Relaxed structures from a DFT study of an adlayer of CO on Co/Si-terminated CoSi2(110)

They can include metastable forms and reference structures, such as a clean host or a free molecule. Learned potentials proposed many of the starting structures, and made any amorphous part.

A slab (C13Co30O13Si60), relaxed in rev-vdW-DF2 with the first 54 atoms held:
116
Lattice="11.3475 0 0 -3.7825 10.6985 0 0 0 25" pbc="T T F"
Co 0 0 6
Si 6.935 0.446 6
Si 9.456 1.337 6
Co 5.043 1.783 6
Si 0.63 2.229 6
Si 3.152 3.12 6
Co -1.261 3.566 6
Si 5.674 4.012 6
Si 8.195 4.904 6
Co 3.783 5.349 6
Si -0.63 5.795 6
Si 1.891 6.687 6
Co -2.522 7.132 6
Si 4.413 7.578 6
Si 6.935 8.47 6
Co 2.522 8.915 6
Si -1.891 9.361 6
Si 0.63 10.253 6
Si 1.261 0.446 7.891
Co 8.195 0.892 7.891
Si 3.783 1.337 7.891
Si 6.304 2.229 7.891
Co 1.891 2.675 7.891
Si 8.826 3.12 7.891
Si 0 4.012 7.891
Co 6.935 4.458 7.891
Si 2.522 4.904 7.891
Si 5.043 5.795 7.891
Co 0.63 6.241 7.891
Si 7.565 6.687 7.891
Si -1.261 7.578 7.891
Co 5.674 8.024 7.891
Si 1.261 8.47 7.891
Si 3.782 9.361 7.891
Co -0.63 9.807 7.891
Si 6.304 10.253 7.891
Co 0 0 9.783
Si 6.935 0.446 9.783
Si 9.456 1.337 9.783
Co 5.043 1.783 9.783
Si 0.63 2.229 9.783
Si 3.152 3.12 9.783
Co -1.261 3.566 9.783
Si 5.674 4.012 9.783
Si 8.195 4.904 9.783
Co 3.783 5.349 9.783
Si -0.63 5.795 9.783
Si 1.891 6.687 9.783
Co -2.522 7.132 9.783
Si 4.413 7.578 9.783
Si 6.935 8.47 9.783
Co 2.522 8.915 9.783
Si -1.891 9.361 9.783
Si 0.63 10.253 9.783
Si 1.236 0.46 11.676
Co 8.189 0.884 11.662
Si 3.785 1.331 11.669
Si 6.301 2.234 11.67
Co 1.898 2.683 11.662
Si 8.851 3.106 11.675
Si -0.011 3.993 11.675
Co 6.969 4.484 11.685
Si 2.54 4.914 11.685
Si 5.052 5.796 11.655
Co 0.602 6.242 11.695
Si 7.592 6.702 11.71
Si -1.289 7.562 11.71
Co 5.701 8.024 11.695
Si 1.252 8.469 11.655
Si 3.764 9.351 11.685
Co -0.666 9.779 11.685
Si 6.315 10.273 11.675
Si 6.881 0.411 13.493
Si 9.478 1.346 13.512
Si 0.61 2.221 13.512
Si 3.205 3.156 13.493
Si 5.655 3.971 13.486
Si 8.257 4.855 13.532
Si 1.971 6.672 13.489
Si 4.333 7.593 13.49
Si -1.955 9.403 13.532
Si 0.648 10.292 13.486
Co 11.337 0.025 13.65
Co 5.042 1.782 13.61
Co -1.248 3.543 13.65
Co 3.865 5.362 13.631
Si -0.622 5.72 13.551
Si 6.922 8.549 13.551
Co 2.439 8.903 13.63
Co 8.819 7.129 13.993
C 8.168 0.877 14.946
C 1.918 2.691 14.945
C 6.97 4.146 14.933
C 0.867 5.97 14.933
C 5.429 8.309 14.933
C -0.665 10.102 14.933
C 7.706 6.803 15.331
C -0.03 0.095 15.421
C 5.038 1.78 15.386
C -1.223 3.477 15.421
C 3.981 5.362 15.402
C -1.438 7.448 15.351
C 2.317 8.9 15.401
O 8.151 0.885 16.132
O 1.936 2.685 16.132
O 7.062 3.895 16.089
O 0.986 5.689 16.081
O 5.31 8.601 16.077
O -0.753 10.344 16.092
O 7.222 6.638 16.367
O -0.966 7.606 16.393
O 5.035 1.779 16.534
O 4.078 5.354 16.548
O 2.216 8.903 16.547
O -0.044 0.141 16.57
O -1.203 3.434 16.57

A slab (C13Co30O13Si60), relaxed in rev-vdW-DF2 with the first 54 atoms held:
116
Lattice="11.3475 0 0 -3.7825 10.6985 0 0 0 25" pbc="T T F"
Co 0 0 6
Si 6.935 0.446 6
Si 9.456 1.337 6
Co 5.043 1.783 6
Si 0.63 2.229 6
Si 3.152 3.12 6
Co -1.261 3.566 6
Si 5.674 4.012 6
Si 8.195 4.904 6
Co 3.783 5.349 6
Si -0.63 5.795 6
Si 1.891 6.687 6
Co -2.522 7.132 6
Si 4.413 7.578 6
Si 6.935 8.47 6
Co 2.522 8.915 6
Si -1.891 9.361 6
Si 0.63 10.253 6
Si 1.261 0.446 7.891
Co 8.195 0.892 7.891
Si 3.783 1.337 7.891
Si 6.304 2.229 7.891
Co 1.891 2.675 7.891
Si 8.826 3.12 7.891
Si 0 4.012 7.891
Co 6.935 4.458 7.891
Si 2.522 4.904 7.891
Si 5.043 5.795 7.891
Co 0.63 6.241 7.891
Si 7.565 6.687 7.891
Si -1.261 7.578 7.891
Co 5.674 8.024 7.891
Si 1.261 8.47 7.891
Si 3.782 9.361 7.891
Co -0.63 9.807 7.891
Si 6.304 10.253 7.891
Co 0 0 9.783
Si 6.935 0.446 9.783
Si 9.456 1.337 9.783
Co 5.043 1.783 9.783
Si 0.63 2.229 9.783
Si 3.152 3.12 9.783
Co -1.261 3.566 9.783
Si 5.674 4.012 9.783
Si 8.195 4.904 9.783
Co 3.783 5.349 9.783
Si -0.63 5.795 9.783
Si 1.891 6.687 9.783
Co -2.522 7.132 9.783
Si 4.413 7.578 9.783
Si 6.935 8.47 9.783
Co 2.522 8.915 9.783
Si -1.891 9.361 9.783
Si 0.63 10.253 9.783
Si 1.272 0.42 11.649
Co 8.193 0.885 11.685
Si 3.827 1.351 11.714
Si 6.3 2.214 11.693
Co 1.893 2.672 11.723
Si 8.813 3.126 11.661
Si -0.036 4.022 11.686
Co 6.908 4.446 11.675
Si 2.513 4.941 11.65
Si 5.019 5.799 11.683
Co 0.614 6.247 11.665
Si 7.573 6.691 11.675
Si -1.276 7.588 11.677
Co 5.679 8.027 11.667
Si 1.285 8.465 11.681
Si 3.774 9.339 11.677
Co -0.6 9.822 11.675
Si 6.332 10.258 11.69
Si 6.963 0.356 13.539
Si 9.536 1.34 13.489
Si 0.572 2.238 13.48
Si 3.161 3.163 13.481
Si 5.609 4.012 13.505
Si 8.19 4.967 13.497
Si -0.692 5.784 13.5
Si 1.908 6.687 13.513
Si 4.385 7.531 13.512
Si 6.98 8.518 13.504
Si -1.896 9.341 13.505
Si 0.702 10.225 13.525
Co 0.078 0.036 13.648
Co 9.998 3.575 13.643
Co 3.742 5.319 13.649
Co -2.528 7.153 13.631
Co 2.539 8.879 13.645
Co 5.108 1.753 13.865
C 8.411 0.658 14.933
C 6.851 4.651 14.93
C 0.597 6.245 14.947
C 5.686 8.015 14.944
C 3.557 1.996 14.984
C -0.578 9.659 14.955
C 0.968 2.929 15.18
C 5.902 1.832 15.442
C 9.649 3.566 15.38
C 3.706 5.354 15.418
C -2.525 7.152 15.404
C 2.547 8.839 15.417
C -3.63 10.656 15.419
O 8.531 0.423 16.092
O 3.243 1.713 16.088
O 6.78 4.806 16.106
O 0.579 6.255 16.136
O 5.698 8.001 16.131
O -0.532 9.549 16.135
O 1.051 3.26 16.28
O 6.254 1.923 16.533
O 9.432 3.562 16.512
O 3.674 5.367 16.568
O -2.523 7.15 16.554
O 2.554 8.812 16.567
O -3.557 10.602 16.566

A slab (C13Co30O13Si60), relaxed in rev-vdW-DF2 with the first 54 atoms held:
116
Lattice="11.3475 0 0 -3.7825 10.6985 0 0 0 25" pbc="T T F"
Co 0 0 6
Si 6.935 0.446 6
Si 9.456 1.337 6
Co 5.043 1.783 6
Si 0.63 2.229 6
Si 3.152 3.12 6
Co -1.261 3.566 6
Si 5.674 4.012 6
Si 8.195 4.904 6
Co 3.783 5.349 6
Si -0.63 5.795 6
Si 1.891 6.687 6
Co -2.522 7.132 6
Si 4.413 7.578 6
Si 6.935 8.47 6
Co 2.522 8.915 6
Si -1.891 9.361 6
Si 0.63 10.253 6
Si 1.261 0.446 7.891
Co 8.195 0.892 7.891
Si 3.783 1.337 7.891
Si 6.304 2.229 7.891
Co 1.891 2.675 7.891
Si 8.826 3.12 7.891
Si 0 4.012 7.891
Co 6.935 4.458 7.891
Si 2.522 4.904 7.891
Si 5.043 5.795 7.891
Co 0.63 6.241 7.891
Si 7.565 6.687 7.891
Si -1.261 7.578 7.891
Co 5.674 8.024 7.891
Si 1.261 8.47 7.891
Si 3.782 9.361 7.891
Co -0.63 9.807 7.891
Si 6.304 10.253 7.891
Co 0 0 9.783
Si 6.935 0.446 9.783
Si 9.456 1.337 9.783
Co 5.043 1.783 9.783
Si 0.63 2.229 9.783
Si 3.152 3.12 9.783
Co -1.261 3.566 9.783
Si 5.674 4.012 9.783
Si 8.195 4.904 9.783
Co 3.783 5.349 9.783
Si -0.63 5.795 9.783
Si 1.891 6.687 9.783
Co -2.522 7.132 9.783
Si 4.413 7.578 9.783
Si 6.935 8.47 9.783
Co 2.522 8.915 9.783
Si -1.891 9.361 9.783
Si 0.63 10.253 9.783
Si 5.055 5.768 11.649
Si 1.237 0.449 11.682
Co 8.179 0.897 11.665
Si 3.791 1.342 11.675
Si 6.29 2.238 11.677
Co 1.897 2.677 11.667
Si 8.85 3.115 11.681
Si -0.009 3.989 11.677
Co 6.965 4.472 11.675
Si 2.55 4.908 11.69
Co 0.628 6.234 11.684
Si 7.611 6.699 11.715
Si -1.264 7.563 11.693
Co 5.676 8.02 11.723
Si 1.249 8.474 11.661
Si 3.748 9.37 11.686
Co -0.656 9.795 11.675
Si 6.296 10.289 11.65
Si 6.874 0.432 13.499
Si 9.474 1.336 13.513
Si 0.602 2.181 13.512
Si 3.198 3.165 13.505
Si 5.67 3.99 13.504
Si 8.268 4.876 13.525
Si -0.6 5.703 13.539
Si 1.971 6.688 13.489
Si 4.354 7.585 13.48
Si 6.945 8.51 13.48
Si -1.955 9.361 13.505
Si 0.627 10.315 13.497
Co 5.04 1.802 13.632
Co -1.244 3.528 13.646
Co 3.86 5.382 13.648
Co 2.434 8.922 13.642
Co 7.526 10.667 13.649
Co -2.454 7.102 13.863
C 8.165 0.888 14.947
C 1.904 2.661 14.944
C 0.849 6.002 14.933
C -0.713 9.999 14.931
C 6.987 4.314 14.955
C 7.344 7.351 14.987
C 4.75 8.266 15.183
C 11.271 0 15.418
C 5.047 1.801 15.405
C 10.109 3.489 15.418
C 3.933 5.298 15.418
C -1.657 7.18 15.438
C 2.086 8.916 15.38
O 8.149 0.893 16.136
O 1.916 2.646 16.131
O 7.03 4.209 16.136
O 0.969 5.764 16.091
O 7.038 7.073 16.094
O -0.784 10.155 16.107
O 4.832 8.59 16.285
O -1.302 7.271 16.529
O 1.87 8.915 16.512
O 11.237 0.009 16.568
O 5.054 1.799 16.554
O 10.112 3.462 16.567
O 4.004 5.238 16.565

A slab (C14Co30O14Si60), relaxed in rev-vdW-DF2 with the first 54 atoms held:
118
Lattice="11.3475 0 0 -3.7825 10.6985 0 0 0 25" pbc="T T F"
Co 0 0 6
Si 6.935 0.446 6
Si 9.456 1.337 6
Co 5.043 1.783 6
Si 0.63 2.229 6
Si 3.152 3.12 6
Co -1.261 3.566 6
Si 5.674 4.012 6
Si 8.195 4.904 6
Co 3.783 5.349 6
Si -0.63 5.795 6
Si 1.891 6.687 6
Co -2.522 7.132 6
Si 4.413 7.578 6
Si 6.935 8.47 6
Co 2.522 8.915 6
Si -1.891 9.361 6
Si 0.63 10.253 6
Si 1.261 0.446 7.891
Co 8.195 0.892 7.891
Si 3.783 1.337 7.891
Si 6.304 2.229 7.891
Co 1.891 2.675 7.891
Si 8.826 3.12 7.891
Si 0 4.012 7.891
Co 6.935 4.458 7.891
Si 2.522 4.904 7.891
Si 5.043 5.795 7.891
Co 0.63 6.241 7.891
Si 7.565 6.687 7.891
Si -1.261 7.578 7.891
Co 5.674 8.024 7.891
Si 1.261 8.47 7.891
Si 3.782 9.361 7.891
Co -0.63 9.807 7.891
Si 6.304 10.253 7.891
Co 0 0 9.783
Si 6.935 0.446 9.783
Si 9.456 1.337 9.783
Co 5.043 1.783 9.783
Si 0.63 2.229 9.783
Si 3.152 3.12 9.783
Co -1.261 3.566 9.783
Si 5.674 4.012 9.783
Si 8.195 4.904 9.783
Co 3.783 5.349 9.783
Si -0.63 5.795 9.783
Si 1.891 6.687 9.783
Co -2.522 7.132 9.783
Si 4.413 7.578 9.783
Si 6.935 8.47 9.783
Co 2.522 8.915 9.783
Si -1.891 9.361 9.783
Si 0.63 10.253 9.783
Si 8.825 3.143 11.645
Si 5.044 5.773 11.645
Si 3.771 9.339 11.645
Si 6.313 10.272 11.643
Si 1.264 0.444 11.656
Co 8.177 0.9 11.723
Si 3.783 1.353 11.687
Si 6.26 2.227 11.714
Co 1.901 2.681 11.68
Si -0.017 3.993 11.673
Co 6.935 4.459 11.676
Si 2.54 4.922 11.674
Co 0.62 6.235 11.678
Si 7.609 6.689 11.712
Si -1.262 7.565 11.686
Co 5.69 8.014 11.721
Si 1.255 8.47 11.654
Co -0.631 9.807 11.673
Si 6.916 0.393 13.48
Si 9.501 1.327 13.472
Si 0.55 2.193 13.466
Si 3.116 3.226 13.541
Si 5.641 4.03 13.514
Si 8.228 4.885 13.515
Si -0.6 5.692 13.535
Si 1.968 6.715 13.468
Si 4.366 7.591 13.472
Si 6.951 8.516 13.479
Si -1.914 9.317 13.491
Si 0.652 10.303 13.487
Co 10.037 3.521 13.639
Co 3.836 5.398 13.644
Co 2.474 8.946 13.626
Co -3.745 10.661 13.627
Co 4.989 1.834 13.85
Co -2.466 7.085 13.851
C 1.654 2.839 14.923
C 0.854 6.061 14.92
C -0.632 9.827 14.914
C 6.484 1.454 15.031
C 6.937 4.441 14.959
C 7.368 7.423 15.016
C 9.106 0.78 15.21
C 4.766 8.181 15.197
C 4.206 1.913 15.435
C 9.987 3.607 15.409
C 3.895 5.338 15.414
C -1.683 7.058 15.437
C 2.167 8.917 15.367
C -3.456 10.656 15.371
O 1.519 3.007 16.092
O 6.941 4.427 16.146
O 0.985 5.881 16.088
O -0.633 9.846 16.105
O 6.72 1.638 16.174
O 7.113 7.21 16.15
O 9.049 0.56 16.339
O 4.825 8.419 16.323
O 3.895 1.923 16.542
O -1.361 7.081 16.541
O 1.986 8.92 16.505
O -3.287 10.622 16.51
O 9.926 3.679 16.555
O 3.961 5.292 16.562

A slab (C14Co30O14Si60), relaxed in rev-vdW-DF2 with the first 54 atoms held:
118
Lattice="11.3475 0 0 -3.7825 10.6985 0 0 0 25" pbc="T T F"
Co 0 0 6
Si 6.935 0.446 6
Si 9.456 1.337 6
Co 5.043 1.783 6
Si 0.63 2.229 6
Si 3.152 3.12 6
Co -1.261 3.566 6
Si 5.674 4.012 6
Si 8.195 4.904 6
Co 3.783 5.349 6
Si -0.63 5.795 6
Si 1.891 6.687 6
Co -2.522 7.132 6
Si 4.413 7.578 6
Si 6.935 8.47 6
Co 2.522 8.915 6
Si -1.891 9.361 6
Si 0.63 10.253 6
Si 1.261 0.446 7.891
Co 8.195 0.892 7.891
Si 3.783 1.337 7.891
Si 6.304 2.229 7.891
Co 1.891 2.675 7.891
Si 8.826 3.12 7.891
Si 0 4.012 7.891
Co 6.935 4.458 7.891
Si 2.522 4.904 7.891
Si 5.043 5.795 7.891
Co 0.63 6.241 7.891
Si 7.565 6.687 7.891
Si -1.261 7.578 7.891
Co 5.674 8.024 7.891
Si 1.261 8.47 7.891
Si 3.782 9.361 7.891
Co -0.63 9.807 7.891
Si 6.304 10.253 7.891
Co 0 0 9.783
Si 6.935 0.446 9.783
Si 9.456 1.337 9.783
Co 5.043 1.783 9.783
Si 0.63 2.229 9.783
Si 3.152 3.12 9.783
Co -1.261 3.566 9.783
Si 5.674 4.012 9.783
Si 8.195 4.904 9.783
Co 3.783 5.349 9.783
Si -0.63 5.795 9.783
Si 1.891 6.687 9.783
Co -2.522 7.132 9.783
Si 4.413 7.578 9.783
Si 6.935 8.47 9.783
Co 2.522 8.915 9.783
Si -1.891 9.361 9.783
Si 0.63 10.253 9.783
Si 1.252 8.462 11.643
Si 1.256 0.455 11.664
Si 3.767 1.331 11.654
Si 6.282 2.251 11.666
Co 1.892 2.685 11.657
Si 8.847 3.13 11.664
Si -0.007 4.002 11.664
Co 6.958 4.485 11.677
Si 2.541 4.913 11.669
Si 5.049 5.798 11.65
Co 0.599 6.243 11.682
Si 7.588 6.698 11.701
Si -1.289 7.562 11.692
Co 5.705 8.022 11.688
Si 3.77 9.328 11.676
Co -0.661 9.77 11.679
Si 6.335 10.258 11.67
Co 8.19 0.884 11.805
Si 6.825 0.404 13.5
Si 9.544 1.36 13.518
Si 0.604 2.229 13.497
Si 3.166 3.185 13.492
Si 5.64 3.974 13.475
Si 8.236 4.838 13.516
Si -0.64 5.766 13.533
Si 1.978 6.648 13.454
Si 4.35 7.591 13.492
Si 6.927 8.556 13.529
Si -1.91 9.353 13.543
Si 0.661 10.283 13.457
Co 0.057 0.013 13.646
Co 4.987 1.792 13.602
Co -1.238 3.581 13.639
Co 3.87 5.372 13.631
Co 2.438 8.873 13.617
Co 8.756 7.099 14.007
C 1.84 2.752 14.937
C 6.982 4.046 14.899
C 0.839 6.026 14.902
C 5.431 8.407 14.895
C -0.554 9.983 14.932
C 4.713 1.965 15.345
C 7.559 6.727 15.254
C 7.012 0.468 15.367
C 9.297 1.252 15.38
C -1.179 3.834 15.388
C 3.962 5.391 15.404
C -1.586 7.379 15.442
C 2.245 8.606 15.359
C -3.471 10.592 15.392
O 7.128 3.667 16.018
O 5.285 8.839 15.996
O 1.805 2.793 16.124
O 0.975 5.802 16.061
O -0.542 10.146 16.111
O 6.999 6.53 16.249
O 6.846 0.422 16.507
O 9.433 1.299 16.524
O 4.548 2.116 16.474
O -1.172 4.045 16.52
O -1.149 7.503 16.501
O 2.121 8.429 16.49
O -3.304 10.468 16.525
O 4.044 5.404 16.552

A slab (C14Co30O14Si60), relaxed in rev-vdW-DF2 with the first 54 atoms held:
118
Lattice="11.3475 0 0 -3.7825 10.6985 0 0 0 25" pbc="T T F"
Co 0 0 6
Si 6.935 0.446 6
Si 9.456 1.337 6
Co 5.043 1.783 6
Si 0.63 2.229 6
Si 3.152 3.12 6
Co -1.261 3.566 6
Si 5.674 4.012 6
Si 8.195 4.904 6
Co 3.783 5.349 6
Si -0.63 5.795 6
Si 1.891 6.687 6
Co -2.522 7.132 6
Si 4.413 7.578 6
Si 6.935 8.47 6
Co 2.522 8.915 6
Si -1.891 9.361 6
Si 0.63 10.253 6
Si 1.261 0.446 7.891
Co 8.195 0.892 7.891
Si 3.783 1.337 7.891
Si 6.304 2.229 7.891
Co 1.891 2.675 7.891
Si 8.826 3.12 7.891
Si 0 4.012 7.891
Co 6.935 4.458 7.891
Si 2.522 4.904 7.891
Si 5.043 5.795 7.891
Co 0.63 6.241 7.891
Si 7.565 6.687 7.891
Si -1.261 7.578 7.891
Co 5.674 8.024 7.891
Si 1.261 8.47 7.891
Si 3.782 9.361 7.891
Co -0.63 9.807 7.891
Si 6.304 10.253 7.891
Co 0 0 9.783
Si 6.935 0.446 9.783
Si 9.456 1.337 9.783
Co 5.043 1.783 9.783
Si 0.63 2.229 9.783
Si 3.152 3.12 9.783
Co -1.261 3.566 9.783
Si 5.674 4.012 9.783
Si 8.195 4.904 9.783
Co 3.783 5.349 9.783
Si -0.63 5.795 9.783
Si 1.891 6.687 9.783
Co -2.522 7.132 9.783
Si 4.413 7.578 9.783
Si 6.935 8.47 9.783
Co 2.522 8.915 9.783
Si -1.891 9.361 9.783
Si 0.63 10.253 9.783
Si 1.277 0.403 11.62
Si 2.505 4.94 11.622
Si 5.053 5.763 11.648
Si 6.3 10.292 11.643
Co 8.191 0.928 11.684
Si 3.815 1.338 11.699
Si 6.29 2.225 11.69
Co 1.896 2.672 11.668
Si 8.852 3.132 11.695
Si -0.032 3.988 11.704
Co 6.958 4.444 11.696
Co 0.593 6.231 11.686
Si 7.601 6.691 11.719
Si -1.277 7.567 11.696
Co 5.679 8.016 11.728
Si 1.259 8.469 11.651
Si 3.769 9.382 11.661
Co -0.622 9.795 11.675
Si 0.655 2.145 13.42
Si 3.146 3.186 13.411
Si 1.966 6.718 13.441
Si 6.912 0.408 13.512
Si 9.538 1.334 13.5
Si 5.613 3.992 13.492
Si 8.231 4.904 13.549
Si 4.35 7.546 13.46
Si 6.945 8.55 13.466
Si -1.926 9.329 13.491
Si 0.642 10.254 13.524
Co 0.048 0.002 13.61
Co 3.767 5.326 13.603
Si -0.591 5.761 13.583
Co 2.487 8.925 13.607
Co 5.029 1.764 13.868
Co -1.235 3.562 13.876
Co -2.498 7.1 13.854
C 8.332 0.662 14.899
C 6.821 4.568 14.93
C -0.667 9.749 14.946
C 3.4 2.098 14.953
C 0.417 3.2 14.971
C 0.885 6.247 14.952
C 7.403 7.614 15.069
C 4.706 7.939 15.246
C 0.104 0.038 15.38
C 3.739 5.188 15.37
C -1.743 6.861 15.439
C 2.226 9.028 15.357
C 5.747 1.779 15.486
C 9.414 3.454 15.497
O 3.03 1.851 16.044
O 8.447 0.389 16.054
O 0.768 3.434 16.071
O 6.721 4.731 16.105
O 1.013 6.209 16.131
O -0.693 9.72 16.134
O 7.215 7.528 16.232
O 4.734 8.086 16.385
O 0.16 0.061 16.528
O 3.73 5.072 16.515
O 2.057 9.13 16.491
O 6.086 1.814 16.584
O 9.078 3.357 16.593
O -1.482 6.721 16.552

A slab (C14Co30O14Si60), relaxed in rev-vdW-DF2 with the first 54 atoms held:
118
Lattice="11.3475 0 0 -3.7825 10.6985 0 0 0 25" pbc="T T F"
Co 0 0 6
Si 6.935 0.446 6
Si 9.456 1.337 6
Co 5.043 1.783 6
Si 0.63 2.229 6
Si 3.152 3.12 6
Co -1.261 3.566 6
Si 5.674 4.012 6
Si 8.195 4.904 6
Co 3.783 5.349 6
Si -0.63 5.795 6
Si 1.891 6.687 6
Co -2.522 7.132 6
Si 4.413 7.578 6
Si 6.935 8.47 6
Co 2.522 8.915 6
Si -1.891 9.361 6
Si 0.63 10.253 6
Si 1.261 0.446 7.891
Co 8.195 0.892 7.891
Si 3.783 1.337 7.891
Si 6.304 2.229 7.891
Co 1.891 2.675 7.891
Si 8.826 3.12 7.891
Si 0 4.012 7.891
Co 6.935 4.458 7.891
Si 2.522 4.904 7.891
Si 5.043 5.795 7.891
Co 0.63 6.241 7.891
Si 7.565 6.687 7.891
Si -1.261 7.578 7.891
Co 5.674 8.024 7.891
Si 1.261 8.47 7.891
Si 3.782 9.361 7.891
Co -0.63 9.807 7.891
Si 6.304 10.253 7.891
Co 0 0 9.783
Si 6.935 0.446 9.783
Si 9.456 1.337 9.783
Co 5.043 1.783 9.783
Si 0.63 2.229 9.783
Si 3.152 3.12 9.783
Co -1.261 3.566 9.783
Si 5.674 4.012 9.783
Si 8.195 4.904 9.783
Co 3.783 5.349 9.783
Si -0.63 5.795 9.783
Si 1.891 6.687 9.783
Co -2.522 7.132 9.783
Si 4.413 7.578 9.783
Si 6.935 8.47 9.783
Co 2.522 8.915 9.783
Si -1.891 9.361 9.783
Si 0.63 10.253 9.783
Si 1.263 0.475 11.64
Si 1.275 8.441 11.648
Si 3.77 1.357 11.654
Si 6.278 2.246 11.673
Co 1.888 2.697 11.658
Si 8.842 3.123 11.658
Si -0.014 4.006 11.668
Co 6.944 4.47 11.664
Si 2.538 4.926 11.67
Si 5.039 5.805 11.66
Co 0.608 6.237 11.673
Si 7.568 6.688 11.679
Si -1.302 7.547 11.696
Co 5.689 8.031 11.678
Si 3.763 9.33 11.68
Co -0.63 9.783 11.718
Si 6.342 10.248 11.683
Co 8.191 0.878 11.81
Si 6.822 0.424 13.505
Si 9.562 1.333 13.512
Si 0.614 2.218 13.497
Si 3.144 3.211 13.489
Si 5.627 4.011 13.474
Si 8.246 4.828 13.493
Si -0.655 5.748 13.518
Si 1.938 6.667 13.485
Si 4.361 7.604 13.501
Si 6.963 8.512 13.511
Si -1.895 9.326 13.475
Si 0.652 10.272 13.474
Co 4.969 1.82 13.617
Co -1.238 3.544 13.634
Co 3.831 5.391 13.639
Co 2.45 8.899 13.652
Co -3.666 10.682 13.651
Co 8.77 7.059 13.847
C 1.835 2.772 14.939
C 6.998 4.117 14.881
C 0.719 6.102 14.932
C 5.563 8.257 14.922
C -1.521 8.155 15.002
C 0.036 10.38 15.233
C 4.762 2.202 15.335
C 6.973 0.584 15.366
C 9.355 1.079 15.362
C -1.184 3.748 15.392
C 3.922 5.455 15.409
C 8.018 6.631 15.387
C 2.4 8.605 15.397
C -3.301 10.629 15.375
O 7.138 3.741 16.004
O 1.806 2.826 16.127
O 0.775 5.992 16.113
O -1.146 8.101 16.122
O 5.487 8.508 16.085
O 4.62 2.48 16.444
O -0.119 10.491 16.369
O 6.799 0.56 16.507
O 9.492 1.066 16.508
O -1.15 3.904 16.532
O 7.627 6.486 16.461
O 2.363 8.414 16.532
O -3.074 10.575 16.505
O 3.991 5.522 16.555

A slab (C16Co30O16Si60), relaxed in rev-vdW-DF2 with the first 54 atoms held:
122
Lattice="11.3475 0 0 -3.7825 10.6985 0 0 0 25" pbc="T T F"
Co 0 0 6
Si 6.935 0.446 6
Si 9.456 1.337 6
Co 5.043 1.783 6
Si 0.63 2.229 6
Si 3.152 3.12 6
Co -1.261 3.566 6
Si 5.674 4.012 6
Si 8.195 4.904 6
Co 3.783 5.349 6
Si -0.63 5.795 6
Si 1.891 6.687 6
Co -2.522 7.132 6
Si 4.413 7.578 6
Si 6.935 8.47 6
Co 2.522 8.915 6
Si -1.891 9.361 6
Si 0.63 10.253 6
Si 1.261 0.446 7.891
Co 8.195 0.892 7.891
Si 3.783 1.337 7.891
Si 6.304 2.229 7.891
Co 1.891 2.675 7.891
Si 8.826 3.12 7.891
Si 0 4.012 7.891
Co 6.935 4.458 7.891
Si 2.522 4.904 7.891
Si 5.043 5.795 7.891
Co 0.63 6.241 7.891
Si 7.565 6.687 7.891
Si -1.261 7.578 7.891
Co 5.674 8.024 7.891
Si 1.261 8.47 7.891
Si 3.782 9.361 7.891
Co -0.63 9.807 7.891
Si 6.304 10.253 7.891
Co 0 0 9.783
Si 6.935 0.446 9.783
Si 9.456 1.337 9.783
Co 5.043 1.783 9.783
Si 0.63 2.229 9.783
Si 3.152 3.12 9.783
Co -1.261 3.566 9.783
Si 5.674 4.012 9.783
Si 8.195 4.904 9.783
Co 3.783 5.349 9.783
Si -0.63 5.795 9.783
Si 1.891 6.687 9.783
Co -2.522 7.132 9.783
Si 4.413 7.578 9.783
Si 6.935 8.47 9.783
Co 2.522 8.915 9.783
Si -1.891 9.361 9.783
Si 0.63 10.253 9.783
Co 8.19 0.73 11.636
Si 3.719 1.302 11.648
Co 1.872 2.675 11.64
Si 2.518 4.926 11.637
Si 1.215 8.519 11.6
Si 6.273 10.196 11.602
Si 1.197 0.454 11.651
Si 6.109 2.195 11.703
Si 0.131 4.122 11.655
Si 5.011 5.712 11.733
Co 0.658 6.348 11.723
Si 7.548 6.709 11.652
Si -1.324 7.609 11.665
Co 5.585 7.948 11.715
Si 3.749 9.295 11.66
Co -0.646 9.807 11.694
Si 9.156 3.558 11.834
Co 6.978 4.406 11.891
C 7.833 2.46 12.471
Si 6.749 0.222 13.471
Si 0.683 2.162 13.487
Si 3.156 3.032 13.475
Si -0.699 6.067 13.549
Si 6.865 8.54 13.485
Si -2.103 9.513 13.456
Co 11.05 0.109 13.624
Co 4.955 1.629 13.623
Si 5.468 3.946 13.577
Si 1.87 6.847 13.611
Co 8.757 7.309 13.645
Si 4.338 7.461 13.628
Si 0.656 10.034 13.646
Co 3.568 5.284 13.655
Si 7.736 5.338 13.805
O 7.922 2.099 13.883
Co -0.84 3.826 13.864
Si 9.622 1.783 14.128
C 2.069 2.228 14.907
C -0.873 9.838 14.904
C 8.93 4.306 14.954
C 0.421 6.719 15.037
C 5.766 7.93 14.973
Co 2.428 8.805 15.006
C 6.271 4.946 15.076
C 3.631 10.201 15.128
C 7.463 10.451 15.338
C 5.247 1.823 15.362
C 0.034 3.989 15.385
C 3.337 4.944 15.38
C -2.572 7.329 15.419
O 4.408 10.529 15.979
C 9.522 1.779 16.105
O 2.16 1.942 16.057
O 8.782 4.208 16.138
O -0.933 9.822 16.098
O 0.315 6.801 16.218
O 5.863 7.894 16.158
O 6.189 4.965 16.262
C 3.099 7.759 16.306
C 1.594 9.543 16.444
O 5.464 1.986 16.483
O 0.393 4.055 16.478
O 3.244 4.625 16.483
O 7.61 10.185 16.451
O -2.558 7.298 16.567
O 9.805 1.777 17.204
O 3.392 7.266 17.295
O 1.423 9.898 17.519
